Relaxed structures from a DFT study of these cases:
- a 2-atom Pt cluster on bare wurtzite ZnO(10-10)
- a single Pt adatom on bare wurtzite ZnO(10-10)
- a 3-atom Pt cluster on bare wurtzite ZnO(10-10)
- a 4-atom Pt cluster on bare wurtzite ZnO(10-10)
- a 5-atom Pt cluster on bare wurtzite ZnO(10-10)
- a 6-atom Pt cluster on bare wurtzite ZnO(10-10)

They can include metastable forms and reference structures, such as a clean host or a free molecule. Learned potentials proposed many of the starting structures, and made any amorphous part.

A slab (O64Pt4Zn64), relaxed in r2SCAN+rVV10 with the first 64 atoms held:
132
Lattice="12.9027 0 0 0 10.3924 0 0 0 27.8" pbc="T T F"
O 1.607 1.972 2
O 4.833 1.972 2
O 8.059 1.972 2
O 11.284 1.972 2
O 1.607 7.168 2
O 4.833 7.168 2
O 8.059 7.168 2
O 11.284 7.168 2
Zn 1.607 0.163 2.344
Zn 4.833 0.163 2.344
Zn 8.059 0.163 2.344
Zn 11.284 0.163 2.344
Zn 1.607 5.359 2.344
Zn 4.833 5.359 2.344
Zn 8.059 5.359 2.344
Zn 11.284 5.359 2.344
Zn 3.22 2.578 2.815
Zn 6.446 2.578 2.815
Zn 9.671 2.578 2.815
Zn 12.897 2.578 2.815
Zn 3.22 7.774 2.815
Zn 6.446 7.774 2.815
Zn 9.671 7.774 2.815
Zn 12.897 7.774 2.815
O 3.22 4.541 2.964
O 6.446 4.541 2.964
O 9.671 4.541 2.964
O 12.897 4.541 2.964
O 3.22 9.737 2.964
O 6.446 9.737 2.964
O 9.671 9.737 2.964
O 12.897 9.737 2.964
O 3.22 1.941 4.765
O 6.446 1.941 4.765
O 9.671 1.941 4.765
O 12.897 1.941 4.765
O 3.22 7.137 4.765
O 6.446 7.137 4.765
O 9.671 7.137 4.765
O 12.897 7.137 4.765
Zn 3.22 5.179 4.878
Zn 6.446 5.179 4.878
Zn 9.671 5.179 4.878
Zn 12.897 5.179 4.878
Zn 3.22 10.376 4.878
Zn 6.446 10.376 4.878
Zn 9.671 10.376 4.878
Zn 12.897 10.376 4.878
Zn 1.607 2.556 5.675
Zn 4.833 2.556 5.675
Zn 8.059 2.556 5.675
Zn 11.284 2.556 5.675
Zn 1.607 7.752 5.675
Zn 4.833 7.752 5.675
Zn 8.059 7.752 5.675
Zn 11.284 7.752 5.675
O 1.607 4.53 5.758
O 4.833 4.53 5.758
O 8.059 4.53 5.758
O 11.284 4.53 5.758
O 1.607 9.726 5.758
O 4.833 9.726 5.758
O 8.059 9.726 5.758
O 11.284 9.726 5.758
O 1.6 1.918 7.524
O 4.843 1.928 7.548
O 8.055 1.945 7.599
O 11.279 1.944 7.564
Zn 8.054 5.137 7.65
Zn 1.608 5.172 7.627
Zn 4.865 5.152 7.631
Zn 11.252 5.158 7.628
O 4.856 7.134 7.556
O 8.059 7.128 7.57
O 11.262 7.14 7.558
O 1.608 7.154 7.573
Zn 1.624 10.357 7.625
Zn 4.847 10.364 7.634
Zn 8.05 10.369 7.644
Zn 11.266 10.378 7.621
Zn 0.016 2.629 8.44
Zn 3.208 2.611 8.425
Zn 3.243 7.74 8.447
Zn 12.879 7.738 8.444
Zn 6.408 2.557 8.537
Zn 9.692 2.586 8.513
O 3.23 4.57 8.488
O 12.883 4.584 8.495
Zn 6.453 7.765 8.466
Zn 9.662 7.755 8.469
O 12.883 9.707 8.523
O 6.451 4.523 8.558
O 9.666 4.548 8.569
O 3.236 9.704 8.558
O 6.443 9.731 8.601
O 9.677 9.726 8.586
O 3.166 1.975 10.232
Zn 0.073 0.101 10.304
O 0.081 2.025 10.28
O 3.283 7.056 10.346
Zn 3.23 0.041 10.396
O 6.397 1.939 10.447
O 9.687 1.949 10.421
Zn 3.258 5.019 10.45
O 6.444 7.085 10.37
O 9.701 7.119 10.398
O 12.819 7.068 10.355
Zn 6.482 -0.001 10.521
Zn 9.562 0.023 10.459
Zn 12.839 5.017 10.461
Zn 6.412 5.077 10.516
Zn 9.715 5.095 10.535
Zn 8.037 2.755 11.011
Zn 1.607 7.604 10.976
Zn 8.053 7.867 11.009
Zn 11.29 7.91 11.042
Zn 4.846 7.833 11.056
O 1.57 9.497 11.161
Zn 11.389 2.531 11.342
O 11.28 4.413 11.346
O 4.831 4.453 11.329
O 1.597 4.624 11.261
O 8.063 4.577 11.328
Zn 4.674 2.574 11.419
Zn 1.68 2.714 11.419
O 4.871 9.67 11.418
O 8.057 9.685 11.358
O 11.259 9.787 11.36
Pt 1.595 0.485 12.716
Pt 12.029 0.47 12.827
Pt 4.078 0.594 12.858
Pt 2.677 2.437 13.822

A slab (O64Pt4Zn64, net moment 2 μB), relaxed in r2SCAN+rVV10 with the first 64 atoms held:
132
Lattice="12.9027 0 0 0 10.3924 0 0 0 27.8" pbc="T T F"
O 1.607 1.972 2
O 4.833 1.972 2
O 8.059 1.972 2
O 11.284 1.972 2
O 1.607 7.168 2
O 4.833 7.168 2
O 8.059 7.168 2
O 11.284 7.168 2
Zn 1.607 0.163 2.344
Zn 4.833 0.163 2.344
Zn 8.059 0.163 2.344
Zn 11.284 0.163 2.344
Zn 1.607 5.359 2.344
Zn 4.833 5.359 2.344
Zn 8.059 5.359 2.344
Zn 11.284 5.359 2.344
Zn 3.22 2.578 2.815
Zn 6.446 2.578 2.815
Zn 9.671 2.578 2.815
Zn 12.897 2.578 2.815
Zn 3.22 7.774 2.815
Zn 6.446 7.774 2.815
Zn 9.671 7.774 2.815
Zn 12.897 7.774 2.815
O 3.22 4.541 2.964
O 6.446 4.541 2.964
O 9.671 4.541 2.964
O 12.897 4.541 2.964
O 3.22 9.737 2.964
O 6.446 9.737 2.964
O 9.671 9.737 2.964
O 12.897 9.737 2.964
O 3.22 1.941 4.765
O 6.446 1.941 4.765
O 9.671 1.941 4.765
O 12.897 1.941 4.765
O 3.22 7.137 4.765
O 6.446 7.137 4.765
O 9.671 7.137 4.765
O 12.897 7.137 4.765
Zn 3.22 5.179 4.878
Zn 6.446 5.179 4.878
Zn 9.671 5.179 4.878
Zn 12.897 5.179 4.878
Zn 3.22 10.376 4.878
Zn 6.446 10.376 4.878
Zn 9.671 10.376 4.878
Zn 12.897 10.376 4.878
Zn 1.607 2.556 5.675
Zn 4.833 2.556 5.675
Zn 8.059 2.556 5.675
Zn 11.284 2.556 5.675
Zn 1.607 7.752 5.675
Zn 4.833 7.752 5.675
Zn 8.059 7.752 5.675
Zn 11.284 7.752 5.675
O 1.607 4.53 5.758
O 4.833 4.53 5.758
O 8.059 4.53 5.758
O 11.284 4.53 5.758
O 1.607 9.726 5.758
O 4.833 9.726 5.758
O 8.059 9.726 5.758
O 11.284 9.726 5.758
O 1.619 1.913 7.524
O 11.275 1.931 7.54
O 4.793 1.939 7.577
O 8.035 1.93 7.554
Zn 4.846 5.137 7.645
Zn 1.634 5.16 7.633
Zn 11.267 5.168 7.625
O 1.614 7.138 7.567
O 4.843 7.12 7.557
O 8.066 7.124 7.567
O 11.28 7.139 7.563
Zn 1.601 10.347 7.642
Zn 4.825 10.364 7.642
Zn 8.058 10.351 7.641
Zn 11.296 10.359 7.639
Zn 8.065 5.145 7.651
Zn 0.02 2.629 8.38
Zn 9.664 2.6 8.401
Zn 3.237 7.764 8.448
Zn 6.447 7.779 8.441
Zn 3.161 2.567 8.53
Zn 6.414 2.555 8.463
O 3.23 4.533 8.534
O 12.891 4.588 8.514
Zn 12.898 7.734 8.458
Zn 9.672 7.752 8.464
O 6.461 4.519 8.555
O 9.687 4.557 8.592
O 3.213 9.723 8.564
O 6.444 9.737 8.562
O 9.683 9.714 8.558
O 12.892 9.692 8.576
O 0.019 1.949 10.169
O 9.575 1.925 10.267
O 3.247 7.074 10.347
O 6.452 7.113 10.347
Zn 0.04 0.042 10.43
O 6.408 1.927 10.386
O 3.124 1.968 10.415
O 9.711 7.115 10.398
O 12.87 7.107 10.398
Zn 9.58 10.373 10.449
Zn 3.275 0.04 10.468
Zn 0.029 5.072 10.454
Zn 3.224 5.069 10.498
Zn 6.453 5.145 10.501
Zn 6.439 10.356 10.525
Zn 9.718 5.123 10.556
Zn 11.251 2.46 11.017
Zn 4.757 2.719 11.016
Zn 8.015 2.765 10.993
Zn 1.633 7.782 11.004
Zn 4.836 7.919 10.979
Zn 8.061 7.893 10.994
Zn 11.296 7.942 11.04
O 1.618 4.506 11.293
O 4.859 4.539 11.325
O 8.079 4.574 11.338
O 1.662 9.643 11.278
O 4.823 9.727 11.329
O 8.047 9.706 11.338
O 11.338 4.477 11.388
O 11.243 9.797 11.361
Zn 1.41 2.624 11.547
Pt 1.326 0.51 12.921
Pt 11.7 0.767 12.954
Pt 12.124 3.382 13.076
Pt 0.244 1.863 14.729

A slab (O64Pt4Zn64, net moment 2 μB), relaxed in r2SCAN+rVV10 with the first 64 atoms held:
132
Lattice="12.9027 0 0 0 10.3924 0 0 0 27.8" pbc="T T F"
O 1.607 1.972 2
O 4.833 1.972 2
O 8.059 1.972 2
O 11.284 1.972 2
O 1.607 7.168 2
O 4.833 7.168 2
O 8.059 7.168 2
O 11.284 7.168 2
Zn 1.607 0.163 2.344
Zn 4.833 0.163 2.344
Zn 8.059 0.163 2.344
Zn 11.284 0.163 2.344
Zn 1.607 5.359 2.344
Zn 4.833 5.359 2.344
Zn 8.059 5.359 2.344
Zn 11.284 5.359 2.344
Zn 3.22 2.578 2.815
Zn 6.446 2.578 2.815
Zn 9.671 2.578 2.815
Zn 12.897 2.578 2.815
Zn 3.22 7.774 2.815
Zn 6.446 7.774 2.815
Zn 9.671 7.774 2.815
Zn 12.897 7.774 2.815
O 3.22 4.541 2.964
O 6.446 4.541 2.964
O 9.671 4.541 2.964
O 12.897 4.541 2.964
O 3.22 9.737 2.964
O 6.446 9.737 2.964
O 9.671 9.737 2.964
O 12.897 9.737 2.964
O 3.22 1.941 4.765
O 6.446 1.941 4.765
O 9.671 1.941 4.765
O 12.897 1.941 4.765
O 3.22 7.137 4.765
O 6.446 7.137 4.765
O 9.671 7.137 4.765
O 12.897 7.137 4.765
Zn 3.22 5.179 4.878
Zn 6.446 5.179 4.878
Zn 9.671 5.179 4.878
Zn 12.897 5.179 4.878
Zn 3.22 10.376 4.878
Zn 6.446 10.376 4.878
Zn 9.671 10.376 4.878
Zn 12.897 10.376 4.878
Zn 1.607 2.556 5.675
Zn 4.833 2.556 5.675
Zn 8.059 2.556 5.675
Zn 11.284 2.556 5.675
Zn 1.607 7.752 5.675
Zn 4.833 7.752 5.675
Zn 8.059 7.752 5.675
Zn 11.284 7.752 5.675
O 1.607 4.53 5.758
O 4.833 4.53 5.758
O 8.059 4.53 5.758
O 11.284 4.53 5.758
O 1.607 9.726 5.758
O 4.833 9.726 5.758
O 8.059 9.726 5.758
O 11.284 9.726 5.758
O 4.83 1.931 7.532
O 8.057 1.937 7.542
O 1.61 7.11 7.545
O 8.07 7.122 7.549
O 1.605 1.94 7.567
O 11.258 1.93 7.573
Zn 8.058 5.148 7.643
Zn 11.302 5.147 7.644
Zn 4.82 5.158 7.629
O 4.835 7.125 7.551
O 11.29 7.128 7.562
Zn 11.276 10.348 7.647
Zn 1.597 10.36 7.637
Zn 4.848 10.363 7.629
Zn 8.059 10.367 7.635
Zn 1.631 5.136 7.654
Zn 6.441 2.6 8.435
Zn 0.007 7.758 8.443
Zn 3.224 7.775 8.429
Zn 6.45 7.751 8.437
Zn 3.243 2.553 8.462
Zn 9.632 2.583 8.495
Zn 12.88 2.565 8.454
O 9.679 4.545 8.533
Zn 9.674 7.752 8.451
O 3.229 9.735 8.529
O 0.013 4.526 8.555
O 3.25 4.518 8.605
O 6.421 4.565 8.571
O 6.452 9.708 8.555
O 9.654 9.72 8.577
O 12.895 9.723 8.561
O 6.402 1.861 10.205
O 3.214 1.861 10.32
O 3.136 7.121 10.282
O 6.553 7.166 10.319
O 12.866 1.928 10.372
O 9.611 1.962 10.383
O 0.002 7.098 10.353
O 9.692 7.11 10.369
Zn 6.411 10.297 10.441
Zn 9.736 0.03 10.469
Zn 0.033 5.127 10.512
Zn 3.197 5.149 10.507
Zn 9.681 5.112 10.49
Zn 6.516 5.158 10.469
Zn 3.193 10.272 10.451
Zn 12.887 10.361 10.513
Zn 1.62 2.662 10.999
Zn 11.234 2.745 10.994
Zn 8.117 7.909 11.041
Zn 11.308 7.914 10.984
Zn 1.589 7.951 10.984
Zn 4.828 7.467 11.209
Zn 4.833 2.227 11.322
Zn 7.905 2.604 11.34
O 1.639 4.478 11.333
O 8.078 4.475 11.256
O 11.309 4.561 11.318
O 4.77 9.392 11.294
O 11.28 9.725 11.33
O 1.596 9.757 11.353
O 8.126 9.755 11.414
O 4.84 5.472 11.6
Pt 5.375 3.997 12.835
Pt 5.017 0.297 12.874
Pt 7.505 0.706 12.898
Pt 6.003 2.149 14.291

A slab (O64Pt4Zn64), relaxed in PBEsol with the first 64 atoms held:
132
Lattice="12.9027 0 0 0 10.3924 0 0 0 27.8" pbc="T T F"
O 1.607 1.972 2
O 4.833 1.972 2
O 8.059 1.972 2
O 11.284 1.972 2
O 1.607 7.168 2
O 4.833 7.168 2
O 8.059 7.168 2
O 11.284 7.168 2
Zn 1.607 0.163 2.344
Zn 4.833 0.163 2.344
Zn 8.059 0.163 2.344
Zn 11.284 0.163 2.344
Zn 1.607 5.359 2.344
Zn 4.833 5.359 2.344
Zn 8.059 5.359 2.344
Zn 11.284 5.359 2.344
Zn 3.22 2.578 2.815
Zn 6.446 2.578 2.815
Zn 9.671 2.578 2.815
Zn 12.897 2.578 2.815
Zn 3.22 7.774 2.815
Zn 6.446 7.774 2.815
Zn 9.671 7.774 2.815
Zn 12.897 7.774 2.815
O 3.22 4.541 2.964
O 6.446 4.541 2.964
O 9.671 4.541 2.964
O 12.897 4.541 2.964
O 3.22 9.737 2.964
O 6.446 9.737 2.964
O 9.671 9.737 2.964
O 12.897 9.737 2.964
O 3.22 1.941 4.765
O 6.446 1.941 4.765
O 9.671 1.941 4.765
O 12.897 1.941 4.765
O 3.22 7.137 4.765
O 6.446 7.137 4.765
O 9.671 7.137 4.765
O 12.897 7.137 4.765
Zn 3.22 5.179 4.878
Zn 6.446 5.179 4.878
Zn 9.671 5.179 4.878
Zn 12.897 5.179 4.878
Zn 3.22 10.376 4.878
Zn 6.446 10.376 4.878
Zn 9.671 10.376 4.878
Zn 12.897 10.376 4.878
Zn 1.607 2.556 5.675
Zn 4.833 2.556 5.675
Zn 8.059 2.556 5.675
Zn 11.284 2.556 5.675
Zn 1.607 7.752 5.675
Zn 4.833 7.752 5.675
Zn 8.059 7.752 5.675
Zn 11.284 7.752 5.675
O 1.607 4.53 5.758
O 4.833 4.53 5.758
O 8.059 4.53 5.758
O 11.284 4.53 5.758
O 1.607 9.726 5.758
O 4.833 9.726 5.758
O 8.059 9.726 5.758
O 11.284 9.726 5.758
O 11.289 1.918 7.526
O 1.613 1.942 7.567
O 4.838 1.944 7.605
O 8.045 1.927 7.551
Zn 1.639 5.157 7.632
Zn 8.026 5.151 7.635
Zn 11.284 5.173 7.63
O 1.627 7.14 7.562
O 4.831 7.126 7.572
O 8.036 7.135 7.561
O 11.284 7.157 7.577
Zn 1.625 10.375 7.627
Zn 4.84 10.368 7.648
Zn 8.044 10.362 7.638
Zn 11.27 10.357 7.631
Zn 4.837 5.133 7.655
Zn 9.679 2.61 8.426
Zn 12.877 2.628 8.44
Zn 3.201 2.583 8.522
O 0.007 4.585 8.506
O 9.662 4.57 8.497
Zn 0.013 7.739 8.458
Zn 9.649 7.74 8.456
Zn 3.228 7.752 8.479
Zn 6.436 7.763 8.474
O 0.008 9.71 8.546
Zn 6.485 2.552 8.554
O 3.224 4.548 8.577
O 6.442 4.521 8.567
O 3.214 9.725 8.595
O 6.449 9.731 8.61
O 9.657 9.705 8.574
O 9.717 1.98 10.234
Zn 12.826 0.103 10.33
O 12.804 2.029 10.281
Zn 9.654 0.049 10.406
O 3.201 1.946 10.433
O 9.611 7.049 10.36
O 0.074 7.062 10.373
O 3.188 7.107 10.412
O 6.438 7.067 10.378
Zn 3.334 0.022 10.472
Zn 6.4 0.006 10.528
O 6.508 1.943 10.471
Zn 0.053 5.009 10.478
Zn 9.635 5.01 10.461
Zn 6.474 5.06 10.532
Zn 3.176 5.083 10.552
Zn 4.856 2.753 11.007
Zn 11.285 7.603 10.984
Zn 4.835 7.878 10.999
Zn 8.038 7.812 11.057
Zn 1.604 7.917 11.051
O 11.32 9.498 11.197
O 11.294 4.628 11.285
Zn 1.495 2.528 11.359
Zn 11.211 2.714 11.412
O 1.61 4.411 11.366
O 8.062 4.467 11.356
O 4.826 4.571 11.354
O 7.992 9.644 11.445
O 4.836 9.688 11.38
O 1.66 9.782 11.41
Zn 8.244 2.589 11.475
Pt 11.272 0.488 12.715
Pt 0.817 0.484 12.824
Pt 8.795 0.55 12.84
Pt 10.145 2.447 13.772

A slab (O64Pt4Zn64), relaxed in rev-vdW-DF2 with the first 64 atoms held:
132
Lattice="12.9027 0 0 0 10.3924 0 0 0 27.8" pbc="T T F"
O 1.607 1.972 2
O 4.833 1.972 2
O 8.059 1.972 2
O 11.284 1.972 2
O 1.607 7.168 2
O 4.833 7.168 2
O 8.059 7.168 2
O 11.284 7.168 2
Zn 1.607 0.163 2.344
Zn 4.833 0.163 2.344
Zn 8.059 0.163 2.344
Zn 11.284 0.163 2.344
Zn 1.607 5.359 2.344
Zn 4.833 5.359 2.344
Zn 8.059 5.359 2.344
Zn 11.284 5.359 2.344
Zn 3.22 2.578 2.815
Zn 6.446 2.578 2.815
Zn 9.671 2.578 2.815
Zn 12.897 2.578 2.815
Zn 3.22 7.774 2.815
Zn 6.446 7.774 2.815
Zn 9.671 7.774 2.815
Zn 12.897 7.774 2.815
O 3.22 4.541 2.964
O 6.446 4.541 2.964
O 9.671 4.541 2.964
O 12.897 4.541 2.964
O 3.22 9.737 2.964
O 6.446 9.737 2.964
O 9.671 9.737 2.964
O 12.897 9.737 2.964
O 3.22 1.941 4.765
O 6.446 1.941 4.765
O 9.671 1.941 4.765
O 12.897 1.941 4.765
O 3.22 7.137 4.765
O 6.446 7.137 4.765
O 9.671 7.137 4.765
O 12.897 7.137 4.765
Zn 3.22 5.179 4.878
Zn 6.446 5.179 4.878
Zn 9.671 5.179 4.878
Zn 12.897 5.179 4.878
Zn 3.22 10.376 4.878
Zn 6.446 10.376 4.878
Zn 9.671 10.376 4.878
Zn 12.897 10.376 4.878
Zn 1.607 2.556 5.675
Zn 4.833 2.556 5.675
Zn 8.059 2.556 5.675
Zn 11.284 2.556 5.675
Zn 1.607 7.752 5.675
Zn 4.833 7.752 5.675
Zn 8.059 7.752 5.675
Zn 11.284 7.752 5.675
O 1.607 4.53 5.758
O 4.833 4.53 5.758
O 8.059 4.53 5.758
O 11.284 4.53 5.758
O 1.607 9.726 5.758
O 4.833 9.726 5.758
O 8.059 9.726 5.758
O 11.284 9.726 5.758
O 1.613 1.945 7.59
O 4.838 1.947 7.626
O 8.048 1.929 7.575
O 11.29 1.922 7.551
O 1.628 7.14 7.582
O 4.832 7.128 7.594
O 8.037 7.136 7.582
O 11.284 7.154 7.595
Zn 1.639 5.146 7.656
Zn 4.838 5.125 7.679
Zn 8.027 5.141 7.659
Zn 11.284 5.159 7.654
Zn 11.268 10.349 7.654
Zn 1.625 10.366 7.651
Zn 4.84 10.36 7.673
Zn 8.045 10.352 7.665
Zn 9.68 2.589 8.499
Zn 12.878 2.609 8.512
Zn 0.012 7.725 8.51
Zn 3.228 7.74 8.535
Zn 9.651 7.73 8.511
Zn 6.438 7.752 8.53
Zn 6.485 2.54 8.608
Zn 3.201 2.572 8.579
O 6.442 4.522 8.625
O 0.008 4.581 8.564
O 3.224 4.55 8.638
O 9.662 4.565 8.554
O 0.006 9.708 8.593
O 9.658 9.707 8.631
O 3.214 9.726 8.653
O 6.448 9.733 8.668
O 9.719 1.976 10.333
Zn 12.822 0.084 10.4
O 12.814 2.018 10.375
O 0.072 7.068 10.442
O 9.615 7.054 10.429
Zn 3.329 0.01 10.547
Zn 9.657 0.033 10.492
O 3.201 1.947 10.508
O 6.508 1.94 10.542
Zn 0.055 5.006 10.549
Zn 9.636 5.005 10.531
O 3.192 7.113 10.486
O 6.439 7.075 10.453
Zn 3.179 5.078 10.63
Zn 6.474 5.055 10.605
Zn 6.407 10.383 10.609
Zn 11.286 7.589 11.125
Zn 4.839 7.862 11.148
Zn 4.858 2.735 11.153
Zn 8.043 7.79 11.197
Zn 1.604 7.892 11.187
O 11.322 9.503 11.312
O 11.295 4.637 11.393
Zn 1.504 2.525 11.49
Zn 11.217 2.71 11.544
O 1.609 4.422 11.482
O 8.064 4.476 11.467
O 4.828 4.571 11.473
O 8.013 9.645 11.546
O 4.833 9.693 11.499
O 1.632 9.783 11.499
Zn 8.233 2.585 11.593
Pt 11.282 0.489 12.873
Pt 0.855 0.471 12.983
Pt 8.781 0.561 12.997
Pt 10.153 2.464 13.947

A slab (O64Pt4Zn64, net moment 2 μB), relaxed in PBEsol with the first 64 atoms held:
132
Lattice="12.9027 0 0 0 10.3924 0 0 0 27.8" pbc="T T F"
O 1.607 1.972 2
O 4.833 1.972 2
O 8.059 1.972 2
O 11.284 1.972 2
O 1.607 7.168 2
O 4.833 7.168 2
O 8.059 7.168 2
O 11.284 7.168 2
Zn 1.607 0.163 2.344
Zn 4.833 0.163 2.344
Zn 8.059 0.163 2.344
Zn 11.284 0.163 2.344
Zn 1.607 5.359 2.344
Zn 4.833 5.359 2.344
Zn 8.059 5.359 2.344
Zn 11.284 5.359 2.344
Zn 3.22 2.578 2.815
Zn 6.446 2.578 2.815
Zn 9.671 2.578 2.815
Zn 12.897 2.578 2.815
Zn 3.22 7.774 2.815
Zn 6.446 7.774 2.815
Zn 9.671 7.774 2.815
Zn 12.897 7.774 2.815
O 3.22 4.541 2.964
O 6.446 4.541 2.964
O 9.671 4.541 2.964
O 12.897 4.541 2.964
O 3.22 9.737 2.964
O 6.446 9.737 2.964
O 9.671 9.737 2.964
O 12.897 9.737 2.964
O 3.22 1.941 4.765
O 6.446 1.941 4.765
O 9.671 1.941 4.765
O 12.897 1.941 4.765
O 3.22 7.137 4.765
O 6.446 7.137 4.765
O 9.671 7.137 4.765
O 12.897 7.137 4.765
Zn 3.22 5.179 4.878
Zn 6.446 5.179 4.878
Zn 9.671 5.179 4.878
Zn 12.897 5.179 4.878
Zn 3.22 10.376 4.878
Zn 6.446 10.376 4.878
Zn 9.671 10.376 4.878
Zn 12.897 10.376 4.878
Zn 1.607 2.556 5.675
Zn 4.833 2.556 5.675
Zn 8.059 2.556 5.675
Zn 11.284 2.556 5.675
Zn 1.607 7.752 5.675
Zn 4.833 7.752 5.675
Zn 8.059 7.752 5.675
Zn 11.284 7.752 5.675
O 1.607 4.53 5.758
O 4.833 4.53 5.758
O 8.059 4.53 5.758
O 11.284 4.53 5.758
O 1.607 9.726 5.758
O 4.833 9.726 5.758
O 8.059 9.726 5.758
O 11.284 9.726 5.758
O 1.62 1.915 7.527
O 11.273 1.932 7.541
O 4.79 1.939 7.58
O 8.033 1.93 7.557
Zn 1.633 5.161 7.638
Zn 11.268 5.167 7.63
O 1.612 7.14 7.573
O 4.842 7.12 7.561
O 8.068 7.123 7.571
O 11.282 7.14 7.568
Zn 1.601 10.347 7.647
Zn 8.057 10.35 7.645
Zn 4.826 10.362 7.646
Zn 11.297 10.357 7.644
Zn 4.844 5.135 7.651
Zn 8.066 5.144 7.657
Zn 0.018 2.63 8.383
Zn 9.662 2.602 8.407
Zn 6.448 7.776 8.45
Zn 3.16 2.567 8.543
Zn 6.412 2.555 8.468
O 3.229 4.534 8.549
O 12.891 4.591 8.528
Zn 9.673 7.75 8.476
Zn 12.898 7.737 8.473
Zn 3.236 7.763 8.459
O 6.461 4.52 8.566
O 9.689 4.56 8.608
O 3.214 9.726 8.575
O 6.445 9.736 8.57
O 9.683 9.714 8.568
O 12.892 9.698 8.593
O 0.016 1.956 10.172
O 9.566 1.923 10.273
O 6.402 1.922 10.394
O 3.116 1.97 10.433
O 3.248 7.071 10.363
O 6.453 7.108 10.359
O 9.713 7.109 10.417
O 12.869 7.106 10.418
Zn 0.041 0.05 10.454
Zn 3.287 0.043 10.481
Zn 0.034 5.069 10.473
Zn 3.223 5.067 10.519
Zn 6.454 5.142 10.518
Zn 6.439 10.353 10.538
Zn 9.571 10.371 10.459
Zn 9.716 5.119 10.58
Zn 11.243 2.456 11.018
Zn 4.753 2.732 11.01
Zn 8.004 2.777 10.985
Zn 1.633 7.788 11.013
Zn 4.838 7.931 10.976
Zn 8.061 7.904 10.989
Zn 11.295 7.952 11.053
O 1.619 4.513 11.326
O 1.674 9.648 11.304
O 4.86 4.546 11.351
O 11.343 4.485 11.425
O 8.078 4.577 11.368
O 4.828 9.731 11.356
O 8.045 9.711 11.365
O 11.233 9.804 11.396
Zn 1.394 2.628 11.574
Pt 1.308 0.504 12.923
Pt 11.697 0.779 12.95
Pt 12.125 3.378 13.071
Pt 0.243 1.866 14.727

A slab (O64Pt4Zn64, net moment 2 μB), relaxed in rev-vdW-DF2 with the first 64 atoms held:
132
Lattice="12.9027 0 0 0 10.3924 0 0 0 27.8" pbc="T T F"
O 1.607 1.972 2
O 4.833 1.972 2
O 8.059 1.972 2
O 11.284 1.972 2
O 1.607 7.168 2
O 4.833 7.168 2
O 8.059 7.168 2
O 11.284 7.168 2
Zn 1.607 0.163 2.344
Zn 4.833 0.163 2.344
Zn 8.059 0.163 2.344
Zn 11.284 0.163 2.344
Zn 1.607 5.359 2.344
Zn 4.833 5.359 2.344
Zn 8.059 5.359 2.344
Zn 11.284 5.359 2.344
Zn 3.22 2.578 2.815
Zn 6.446 2.578 2.815
Zn 9.671 2.578 2.815
Zn 12.897 2.578 2.815
Zn 3.22 7.774 2.815
Zn 6.446 7.774 2.815
Zn 9.671 7.774 2.815
Zn 12.897 7.774 2.815
O 3.22 4.541 2.964
O 6.446 4.541 2.964
O 9.671 4.541 2.964
O 12.897 4.541 2.964
O 3.22 9.737 2.964
O 6.446 9.737 2.964
O 9.671 9.737 2.964
O 12.897 9.737 2.964
O 3.22 1.941 4.765
O 6.446 1.941 4.765
O 9.671 1.941 4.765
O 12.897 1.941 4.765
O 3.22 7.137 4.765
O 6.446 7.137 4.765
O 9.671 7.137 4.765
O 12.897 7.137 4.765
Zn 3.22 5.179 4.878
Zn 6.446 5.179 4.878
Zn 9.671 5.179 4.878
Zn 12.897 5.179 4.878
Zn 3.22 10.376 4.878
Zn 6.446 10.376 4.878
Zn 9.671 10.376 4.878
Zn 12.897 10.376 4.878
Zn 1.607 2.556 5.675
Zn 4.833 2.556 5.675
Zn 8.059 2.556 5.675
Zn 11.284 2.556 5.675
Zn 1.607 7.752 5.675
Zn 4.833 7.752 5.675
Zn 8.059 7.752 5.675
Zn 11.284 7.752 5.675
O 1.607 4.53 5.758
O 4.833 4.53 5.758
O 8.059 4.53 5.758
O 11.284 4.53 5.758
O 1.607 9.726 5.758
O 4.833 9.726 5.758
O 8.059 9.726 5.758
O 11.284 9.726 5.758
O 1.619 1.919 7.552
O 4.794 1.942 7.603
O 8.035 1.933 7.58
O 11.276 1.934 7.565
O 1.613 7.14 7.593
O 4.842 7.122 7.584
O 8.066 7.126 7.593
O 11.281 7.14 7.589
Zn 4.845 5.127 7.674
Zn 8.064 5.136 7.681
Zn 1.634 5.15 7.661
Zn 11.268 5.156 7.654
Zn 1.603 10.339 7.669
Zn 8.055 10.341 7.67
Zn 11.294 10.349 7.667
Zn 4.828 10.354 7.671
Zn 6.415 2.543 8.531
Zn 0.019 2.61 8.456
Zn 9.664 2.588 8.469
Zn 9.673 7.737 8.531
Zn 12.898 7.723 8.526
Zn 3.236 7.751 8.516
Zn 6.447 7.765 8.51
Zn 3.163 2.554 8.599
O 3.229 4.535 8.607
O 6.46 4.521 8.627
O 12.892 4.587 8.583
O 3.214 9.726 8.632
O 6.444 9.739 8.634
O 9.681 9.715 8.624
O 12.892 9.697 8.639
O 9.688 4.56 8.665
O 0.019 1.955 10.27
O 9.575 1.922 10.355
O 3.245 7.074 10.437
O 6.452 7.109 10.437
Zn 0.039 0.034 10.515
O 6.406 1.923 10.475
O 3.118 1.966 10.506
Zn 0.032 5.06 10.542
O 9.711 7.111 10.489
O 12.871 7.106 10.487
Zn 9.577 10.357 10.534
Zn 3.279 0.027 10.555
Zn 3.224 5.058 10.593
Zn 6.452 5.13 10.596
Zn 6.438 10.343 10.622
Zn 9.714 5.11 10.653
Zn 8.014 2.751 11.139
Zn 4.836 7.908 11.126
Zn 8.06 7.883 11.14
Zn 11.247 2.451 11.154
Zn 4.752 2.71 11.16
Zn 1.632 7.77 11.157
Zn 11.296 7.926 11.193
O 1.616 4.521 11.437
O 1.659 9.652 11.416
O 4.858 4.544 11.47
O 11.345 4.49 11.532
O 8.078 4.573 11.485
O 4.821 9.729 11.473
O 8.051 9.711 11.482
O 11.245 9.799 11.498
Zn 1.407 2.624 11.697
Pt 1.322 0.499 13.079
Pt 11.685 0.76 13.109
Pt 12.111 3.392 13.231
Pt 0.238 1.867 14.905
